Relaxed surfaces of Ni10SnP3 (P-3m1)

Miller indices refer to the conventional cell with roughly a = 7.7 Å, c = 9.6 Å. A slab's termination, or an adsorbate's site, needn't be the most stable one. Unless it was free, the lattice is the bulk crystal's, which may come from another functional.

A (0001) slab (30 Ni, 9 P and 3 Sn atoms), relaxed in RPBE with the first 24 atoms held:
42
Lattice="7.7544 0 0 -3.8772 6.7155 0 0 0 22.9716" pbc="T T F"
Ni -1.728 3.479 6.349
Ni 1.728 3.479 6.349
Ni 0 6.473 6.349
Ni 1.782 1.029 6.394
Ni 5.972 1.029 6.394
Ni 3.877 4.658 6.394
P 0 2.222 6.855
P -1.953 5.604 6.855
P 1.953 5.604 6.855
Sn 3.877 2.239 7.233
Ni 0 0 7.65
Ni 0 4.477 7.728
Ni 2.618 0 8.796
Ni 5.137 0 8.796
Ni -1.309 2.267 8.796
Ni 1.309 2.267 8.796
Ni -2.568 4.448 8.796
Ni 2.568 4.448 8.796
Ni 3.877 2.239 9.916
Ni 0 0 9.958
Sn 0 4.477 10.154
P 1.913 1.105 10.649
P 5.841 1.105 10.649
P 3.877 4.506 10.649
Ni 3.877 0.23 11.445
Ni 2.138 3.243 11.445
Ni 5.616 3.243 11.445
Ni 0 1.939 11.497
Ni -2.198 5.746 11.497
Ni 2.198 5.746 11.497
Ni 0 4.477 12.641
Ni 1.985 1.146 13.007
Ni 5.77 1.146 13.007
Ni 3.877 4.424 13.007
P 3.877 0.073 13.695
P 2.002 3.321 13.695
P 5.752 3.321 13.695
Ni 0 2.481 14
Ni -1.729 5.475 14
Ni 1.729 5.475 14
Ni 3.877 2.239 14.242
Sn 0 0 14.373

A (0001) slab with C added as an adsorbate (1 C, 30 Ni, 9 P and 3 Sn atoms), relaxed in RPBE with the first 24 atoms held:
43
Lattice="7.7544 0 0 -3.8772 6.7155 0 0 0 22.9716" pbc="T T F"
Ni 3.877 2.239 6.18
Sn 0 0 6.352
Ni 0 2.519 6.361
Ni -1.696 5.456 6.361
Ni 1.696 5.456 6.361
P 3.877 0.05 6.825
P 1.982 3.333 6.825
P 5.772 3.333 6.825
Ni 2.054 1.186 7.444
Ni 5.7 1.186 7.444
Ni 3.877 4.343 7.444
Ni 0 4.477 7.815
Ni 0 1.841 8.77
Ni -2.283 5.795 8.77
Ni 2.283 5.795 8.77
Ni 3.877 0.131 9.15
Ni 2.052 3.292 9.15
Ni 5.702 3.292 9.15
P 1.913 1.105 9.823
P 5.841 1.105 9.823
P 3.877 4.506 9.823
Sn 0 4.477 10.317
Ni 0 0 10.513
Ni 3.877 2.239 10.556
Ni -2.539 4.492 11.602
Ni 2.539 4.492 11.602
Ni 2.612 0.009 11.678
Ni 5.142 0.009 11.678
Ni -1.281 2.246 11.66
Ni 1.281 2.246 11.66
Ni 0 4.536 12.729
Ni 0 0.174 12.921
Sn 3.877 2.401 13.041
P -1.922 5.576 13.585
P 1.922 5.576 13.585
P 0 2.155 13.719
Ni 3.877 4.721 13.963
Ni -1.7 3.425 14.09
Ni 1.7 3.425 14.09
Ni 2.139 0.945 14.328
Ni 5.615 0.945 14.328
Ni 0 5.915 14.711
C 3.877 0.963 14.97

A (0001) slab (30 Ni, 9 P and 3 Sn atoms), relaxed in RPBE with the first 24 atoms held:
42
Lattice="7.7544 0 0 -3.8772 6.7155 0 0 0 22.9716" pbc="T T F"
Ni 3.877 2.239 6.18
Sn 0 0 6.352
Ni 0 2.519 6.361
Ni -1.696 5.456 6.361
Ni 1.696 5.456 6.361
P 3.877 0.05 6.825
P 1.982 3.333 6.825
P 5.772 3.333 6.825
Ni 2.054 1.186 7.444
Ni 5.7 1.186 7.444
Ni 3.877 4.343 7.444
Ni 0 4.477 7.815
Ni 0 1.841 8.77
Ni -2.283 5.795 8.77
Ni 2.283 5.795 8.77
Ni 3.877 0.131 9.15
Ni 2.052 3.292 9.15
Ni 5.702 3.292 9.15
P 1.913 1.105 9.823
P 5.841 1.105 9.823
P 3.877 4.506 9.823
Sn 0 4.477 10.317
Ni 0 0 10.513
Ni 3.877 2.239 10.556
Ni -1.293 2.259 11.646
Ni 1.293 2.259 11.646
Ni -2.564 4.464 11.642
Ni 2.564 4.464 11.642
Ni -1.271 6.705 11.645
Ni 1.271 6.705 11.645
Ni 0 4.476 12.739
Ni 0 0.002 12.815
Sn 3.877 2.235 13.218
P 0 2.22 13.607
P -1.953 5.603 13.601
P 1.953 5.603 13.601
Ni 1.785 1.028 14.062
Ni 5.969 1.028 14.062
Ni -1.73 3.477 14.108
Ni 1.73 3.477 14.108
Ni 3.877 4.653 14.053
Ni 0 6.472 14.111

A (0001) slab with H added as an adsorbate (1 H, 30 Ni, 9 P and 3 Sn atoms), relaxed in RPBE with the first 24 atoms held:
43
Lattice="7.7544 0 0 -3.8772 6.7155 0 0 0 22.9716" pbc="T T F"
Ni 3.877 2.239 6.18
Sn 0 0 6.352
Ni 0 2.519 6.361
Ni -1.696 5.456 6.361
Ni 1.696 5.456 6.361
P 3.877 0.05 6.825
P 1.982 3.333 6.825
P 5.772 3.333 6.825
Ni 2.054 1.186 7.444
Ni 5.7 1.186 7.444
Ni 3.877 4.343 7.444
Ni 0 4.477 7.815
Ni 0 1.841 8.77
Ni -2.283 5.795 8.77
Ni 2.283 5.795 8.77
Ni 3.877 0.131 9.15
Ni 2.052 3.292 9.15
Ni 5.702 3.292 9.15
P 1.913 1.105 9.823
P 5.841 1.105 9.823
P 3.877 4.506 9.823
Sn 0 4.477 10.317
Ni 0 0 10.513
Ni 3.877 2.239 10.556
Ni -1.23 2.255 11.624
Ni -2.536 4.467 11.585
Ni 2.545 4.482 11.608
Ni -1.241 6.697 11.64
Ni 5.154 0.012 11.659
Ni 1.345 2.249 11.686
Ni 0.145 0.07 12.813
Ni 0.027 4.56 12.758
Sn 3.821 2.119 13.216
P -1.921 5.599 13.565
P 1.916 5.576 13.612
P 0.049 2.163 13.655
Ni 3.877 4.617 13.847
Ni -1.746 3.423 13.946
Ni 5.978 0.976 14.001
Ni 1.743 3.432 14.089
Ni 1.782 0.928 14.437
Ni -0.024 6.417 14.381
H 3.002 0.591 15.47

A (0001) slab with H added as an adsorbate (1 H, 30 Ni, 9 P and 3 Sn atoms), relaxed in RPBE with the first 24 atoms held:
43
Lattice="7.7544 0 0 -3.8772 6.7155 0 0 0 22.9716" pbc="T T F"
Ni 3.877 2.239 6.18
Sn 0 0 6.352
Ni 0 2.519 6.361
Ni -1.696 5.456 6.361
Ni 1.696 5.456 6.361
P 3.877 0.05 6.825
P 1.982 3.333 6.825
P 5.772 3.333 6.825
Ni 2.054 1.186 7.444
Ni 5.7 1.186 7.444
Ni 3.877 4.343 7.444
Ni 0 4.477 7.815
Ni 0 1.841 8.77
Ni -2.283 5.795 8.77
Ni 2.283 5.795 8.77
Ni 3.877 0.131 9.15
Ni 2.052 3.292 9.15
Ni 5.702 3.292 9.15
P 1.913 1.105 9.823
P 5.841 1.105 9.823
P 3.877 4.506 9.823
Sn 0 4.477 10.317
Ni 0 0 10.513
Ni 3.877 2.239 10.556
Ni -1.265 2.272 11.595
Ni 1.277 6.675 11.595
Ni 1.317 2.256 11.667
Ni 2.581 4.447 11.667
Ni -2.559 4.477 11.65
Ni -1.28 6.693 11.65
Ni 0.058 4.444 12.743
Ni -3.806 6.674 12.845
Sn 3.792 2.288 13.184
P 0.009 2.229 13.585
P 1.952 5.593 13.585
P -1.999 5.631 13.679
Ni 5.933 1.052 13.858
Ni -1.778 3.48 13.996
Ni -0.026 6.515 13.996
Ni 1.71 3.49 14.228
Ni 1.733 1.053 14.318
Ni 3.832 4.689 14.318
H 2.508 3.029 15.423

A (0001) slab with Cl added as an adsorbate (1 Cl, 30 Ni, 9 P and 3 Sn atoms), relaxed in RPBE with the first 24 atoms held:
43
Lattice="7.7544 0 0 -3.8772 6.7155 0 0 0 22.9716" pbc="T T F"
Ni 3.877 2.239 6.18
Sn 0 0 6.352
Ni 0 2.519 6.361
Ni -1.696 5.456 6.361
Ni 1.696 5.456 6.361
P 3.877 0.05 6.825
P 1.982 3.333 6.825
P 5.772 3.333 6.825
Ni 2.054 1.186 7.444
Ni 5.7 1.186 7.444
Ni 3.877 4.343 7.444
Ni 0 4.477 7.815
Ni 0 1.841 8.77
Ni -2.283 5.795 8.77
Ni 2.283 5.795 8.77
Ni 3.877 0.131 9.15
Ni 2.052 3.292 9.15
Ni 5.702 3.292 9.15
P 1.913 1.105 9.823
P 5.841 1.105 9.823
P 3.877 4.506 9.823
Sn 0 4.477 10.317
Ni 0 0 10.513
Ni 3.877 2.239 10.556
Ni -1.246 2.285 11.577
Ni -2.547 4.499 11.615
Ni 2.568 4.486 11.63
Ni -1.251 6.708 11.644
Ni 1.269 6.692 11.604
Ni 1.34 2.295 11.65
Ni 0.236 0.163 12.808
Ni 0.13 4.421 12.783
Sn 3.717 2.248 13.19
P 0.028 2.262 13.585
P 1.866 5.577 13.623
P -1.991 5.673 13.657
Ni 5.948 1.03 13.792
Ni -1.81 3.487 13.909
Ni 3.798 4.709 13.936
Ni -0.068 6.535 14.065
Ni 1.627 3.523 14.544
Ni 1.628 1.013 14.635
Cl 2.267 2.309 16.336

A (0001) slab with Cl added as an adsorbate (1 Cl, 30 Ni, 9 P and 3 Sn atoms), relaxed in RPBE with the first 24 atoms held:
43
Lattice="7.7544 0 0 -3.8772 6.7155 0 0 0 22.9716" pbc="T T F"
Ni 3.877 2.239 6.18
Sn 0 0 6.352
Ni 0 2.519 6.361
Ni -1.696 5.456 6.361
Ni 1.696 5.456 6.361
P 3.877 0.05 6.825
P 1.982 3.333 6.825
P 5.772 3.333 6.825
Ni 2.054 1.186 7.444
Ni 5.7 1.186 7.444
Ni 3.877 4.343 7.444
Ni 0 4.477 7.815
Ni 0 1.841 8.77
Ni -2.283 5.795 8.77
Ni 2.283 5.795 8.77
Ni 3.877 0.131 9.15
Ni 2.052 3.292 9.15
Ni 5.702 3.292 9.15
P 1.913 1.105 9.823
P 5.841 1.105 9.823
P 3.877 4.506 9.823
Sn 0 4.477 10.317
Ni 0 0 10.513
Ni 3.877 2.239 10.556
Ni -1.243 2.275 11.592
Ni -2.528 4.502 11.592
Ni 2.555 4.487 11.617
Ni 1.287 6.685 11.617
Ni 2.664 0.009 11.652
Ni 1.34 2.302 11.652
Ni 0.277 0.16 12.78
Ni 0.065 4.515 12.806
Sn 3.797 2.192 13.155
P 0.038 2.221 13.608
P -1.934 5.638 13.608
P 1.846 5.543 13.664
Ni 5.994 0.962 13.847
Ni 3.83 4.71 13.847
Ni -1.794 3.441 13.913
Ni 1.75 3.397 14.294
Ni -0.06 6.533 14.294
Ni 1.582 0.913 14.665
Cl 2.767 1.597 16.309

A (0001) slab with OH added as an adsorbate (1 H, 30 Ni, 1 O, 9 P and 3 Sn atoms), relaxed in RPBE with the first 24 atoms held:
44
Lattice="7.7544 0 0 -3.8772 6.7155 0 0 0 22.9716" pbc="T T F"
Ni 3.877 2.239 6.18
Sn 0 0 6.352
Ni 0 2.519 6.361
Ni -1.696 5.456 6.361
Ni 1.696 5.456 6.361
P 3.877 0.05 6.825
P 1.982 3.333 6.825
P 5.772 3.333 6.825
Ni 2.054 1.186 7.444
Ni 5.7 1.186 7.444
Ni 3.877 4.343 7.444
Ni 0 4.477 7.815
Ni 0 1.841 8.77
Ni -2.283 5.795 8.77
Ni 2.283 5.795 8.77
Ni 3.877 0.131 9.15
Ni 2.052 3.292 9.15
Ni 5.702 3.292 9.15
P 1.913 1.105 9.823
P 5.841 1.105 9.823
P 3.877 4.506 9.823
Sn 0 4.477 10.317
Ni 0 0 10.513
Ni 3.877 2.239 10.556
Ni 2.662 0.006 11.637
Ni -1.254 2.255 11.621
Ni 1.3 2.284 11.636
Ni -2.523 4.489 11.581
Ni 2.56 4.472 11.612
Ni 1.3 6.692 11.628
Ni 0.261 0.13 12.814
Ni 0.019 4.617 12.787
Sn 3.824 2.118 13.165
P 1.88 5.547 13.631
P -1.905 5.6 13.571
P 0.049 2.152 13.677
Ni 3.868 4.649 13.824
Ni 5.978 0.938 13.944
Ni -1.752 3.407 13.938
Ni 1.759 3.39 14.056
Ni -0.017 6.38 14.533
Ni 1.737 0.913 14.614
O 3.085 0.715 15.982
H 3.581 1.542 16.111

A (0001) slab with OH added as an adsorbate (1 H, 30 Ni, 1 O, 9 P and 3 Sn atoms), relaxed in RPBE with the first 24 atoms held:
44
Lattice="7.7544 0 0 -3.8772 6.7155 0 0 0 22.9716" pbc="T T F"
Ni -1.728 3.479 6.349
Ni 1.728 3.479 6.349
Ni 0 6.473 6.349
Ni 1.782 1.029 6.394
Ni 5.972 1.029 6.394
Ni 3.877 4.658 6.394
P 0 2.222 6.855
P -1.953 5.604 6.855
P 1.953 5.604 6.855
Sn 3.877 2.239 7.233
Ni 0 0 7.65
Ni 0 4.477 7.728
Ni 2.618 0 8.796
Ni 5.137 0 8.796
Ni -1.309 2.267 8.796
Ni 1.309 2.267 8.796
Ni -2.568 4.448 8.796
Ni 2.568 4.448 8.796
Ni 3.877 2.239 9.916
Ni 0 0 9.958
Sn 0 4.477 10.154
P 1.913 1.105 10.649
P 5.841 1.105 10.649
P 3.877 4.506 10.649
Ni 3.863 0.222 11.418
Ni 2.123 3.249 11.447
Ni 5.616 3.26 11.422
Ni 0 1.949 11.476
Ni 2.19 5.741 11.476
Ni -2.237 5.769 11.577
Ni -0.137 4.559 12.652
Ni 2.004 1.142 13.01
Ni 5.756 1.155 12.97
Ni 3.889 4.406 13.005
P 3.879 0.044 13.666
P 2.051 3.294 13.726
P 5.777 3.336 13.672
Ni 0.036 2.497 13.941
Ni 1.737 5.438 13.943
Ni 3.916 2.217 14.229
Sn 7.746 0.009 14.312
Ni -1.65 5.433 14.302
O -2.624 6.028 15.985
H -3.021 5.245 16.408

A (0001) slab with OH added as an adsorbate (1 H, 30 Ni, 1 O, 9 P and 3 Sn atoms), relaxed in RPBE with the first 24 atoms held:
44
Lattice="7.7544 0 0 -3.8772 6.7155 0 0 0 22.9716" pbc="T T F"
Ni 3.877 2.239 6.18
Sn 0 0 6.352
Ni 0 2.519 6.361
Ni -1.696 5.456 6.361
Ni 1.696 5.456 6.361
P 3.877 0.05 6.825
P 1.982 3.333 6.825
P 5.772 3.333 6.825
Ni 2.054 1.186 7.444
Ni 5.7 1.186 7.444
Ni 3.877 4.343 7.444
Ni 0 4.477 7.815
Ni 0 1.841 8.77
Ni -2.283 5.795 8.77
Ni 2.283 5.795 8.77
Ni 3.877 0.131 9.15
Ni 2.052 3.292 9.15
Ni 5.702 3.292 9.15
P 1.913 1.105 9.823
P 5.841 1.105 9.823
P 3.877 4.506 9.823
Sn 0 4.477 10.317
Ni 0 0 10.513
Ni 3.877 2.239 10.556
Ni -1.264 2.259 11.633
Ni 1.264 2.259 11.633
Ni -2.54 4.477 11.591
Ni 2.54 4.477 11.591
Ni 2.609 0.02 11.674
Ni 5.145 0.02 11.674
Ni 0 4.623 12.756
Ni 0 0.067 12.868
Sn 3.877 2.115 13.144
P -1.926 5.574 13.58
P 1.926 5.574 13.58
P 0 2.106 13.694
Ni 3.877 4.58 13.835
Ni -1.727 3.394 13.973
Ni 1.727 3.394 13.973
Ni 1.824 0.926 14.348
Ni 5.93 0.926 14.348
Ni 0 6.279 14.514
O 3.877 0.883 15.847
H 3.877 0.418 16.707
